Relaxed structures: CuZn(110) on TaC(001) (rock salt structure)

The metal film is strained to fit the substrate, and the learned potential PET-MAD placed it. DFT then relaxed the substrate's upper half and the film's two nearest planes, with the rest of the film rigid.

The strained film alone (20 Cu and 20 Zn atoms), relaxed in r2SCAN+rVV10:
40
Lattice="3.1496 6.2993 0 -6.2993 6.2993 0 0 0 26.3986" pbc="T T F"
Zn -1.879 2.192 14.549
Zn 0.636 3.455 14.546
Zn -3.771 5.975 14.546
Zn -1.256 7.236 14.55
Zn -3.137 11.013 14.546
Cu 0.326 0.936 14.712
Cu -1.568 4.716 14.717
Cu 0.946 5.977 14.712
Cu -3.462 8.496 14.714
Cu -0.933 9.754 14.714
Cu -0.696 2.974 16.716
Cu 1.825 4.232 16.713
Cu -5.106 5.493 16.716
Zn 2.142 6.742 16.75
Cu -2.586 6.751 16.716
Cu -0.066 8.012 16.715
Zn -2.267 9.264 16.75
Zn -2.898 4.224 16.753
Zn -0.376 5.485 16.753
Zn -4.787 8.004 16.757
Cu 0.387 0.812 18.82
Zn -1.817 2.072 18.82
Zn 0.702 3.332 18.82
Cu -1.502 4.592 18.82
Zn -3.707 5.852 18.82
Cu 1.017 5.852 18.82
Zn -1.187 7.112 18.82
Cu -3.392 8.371 18.82
Cu -0.873 9.631 18.82
Zn -3.077 10.891 18.82
Cu -0.558 2.702 20.875
Zn -2.762 3.962 20.875
Cu 1.962 3.962 20.875
Cu -4.967 5.222 20.875
Zn -0.243 5.222 20.875
Cu -2.447 6.482 20.875
Zn 2.277 6.482 20.875
Zn -4.652 7.742 20.875
Cu 0.072 7.742 20.875
Zn -2.132 9.001 20.875

The substrate's slab alone (24 C and 24 Ta atoms), relaxed in r2SCAN+rVV10:
48
Lattice="3.1496 6.2993 0 -6.2993 6.2993 0 0 0 26.3986" pbc="T T F"
C -1.576 4.723 5.5
C 1.574 4.723 5.5
C -4.726 7.873 5.5
C -1.576 7.873 5.5
C 1.574 7.873 5.5
C -1.576 11.023 5.5
Ta -0.001 3.149 5.703
Ta -3.15 6.298 5.703
Ta -0.001 6.298 5.703
Ta 3.149 6.298 5.703
Ta -3.15 9.448 5.703
Ta -0.001 9.448 5.703
C 0 0 7.799
Ta -1.575 1.575 7.799
C -3.15 3.15 7.799
C 0 3.15 7.799
Ta -4.724 4.724 7.799
Ta -1.575 4.724 7.799
Ta 1.575 4.724 7.799
C -3.15 6.299 7.799
C 0 6.299 7.799
Ta -4.724 7.874 7.799
Ta -1.575 7.874 7.799
C -3.15 9.449 7.799
Ta 0 0 9.931
Ta -3.15 3.15 9.931
Ta 0 3.15 9.931
Ta -3.15 6.3 9.931
Ta 0 6.3 9.931
Ta -3.15 9.449 9.931
C -1.575 1.575 10.059
C -4.725 4.725 10.059
C -1.575 4.725 10.059
C 1.575 4.725 10.059
C -4.725 7.875 10.059
C -1.575 7.875 10.059
Ta -1.575 1.575 12.102
Ta -4.725 4.725 12.102
Ta -1.575 4.725 12.102
Ta 1.575 4.725 12.102
Ta -4.725 7.875 12.102
Ta -1.575 7.875 12.102
C 0 0.001 12.292
C -3.15 3.15 12.292
C 0 3.15 12.292
C -3.15 6.3 12.292
C 0 6.3 12.292
C -3.15 9.449 12.292

The strained film alone (20 Cu and 20 Zn atoms), relaxed in r2SCAN+rVV10:
40
Lattice="3.1496 6.2993 0 -6.2993 6.2993 0 0 0 26.3986" pbc="T T F"
Zn -1.106 2.116 14.441
Zn 1.413 3.375 14.441
Zn -2.996 5.895 14.441
Zn -0.477 7.155 14.441
Zn -2.366 10.934 14.441
Cu -3.311 3.375 14.56
Cu -0.791 4.635 14.56
Cu 1.728 5.895 14.56
Cu -5.201 7.154 14.56
Cu -2.681 8.414 14.56
Zn -0.165 0.228 16.626
Cu 0.151 2.747 16.618
Zn -2.055 4.008 16.626
Cu -4.258 5.267 16.618
Zn 0.465 5.268 16.626
Cu -1.739 6.526 16.618
Zn -3.944 7.787 16.626
Cu 0.781 7.786 16.618
Zn -1.425 9.047 16.626
Cu -3.628 10.306 16.618
Zn -1.11 2.117 18.717
Cu -3.315 3.377 18.717
Zn 1.41 3.377 18.717
Cu -0.795 4.637 18.717
Zn -2.999 5.897 18.717
Cu 1.725 5.897 18.717
Cu -5.204 7.157 18.717
Zn -0.48 7.157 18.717
Cu -2.685 8.417 18.717
Zn -2.37 10.936 18.717
Zn -0.165 0.228 20.772
Cu 0.15 2.747 20.772
Zn -2.055 4.007 20.772
Cu -4.259 5.267 20.772
Zn 0.465 5.267 20.772
Cu -1.74 6.527 20.772
Zn -3.944 7.787 20.772
Cu 0.78 7.787 20.772
Zn -1.425 9.047 20.772
Cu -3.63 10.306 20.772
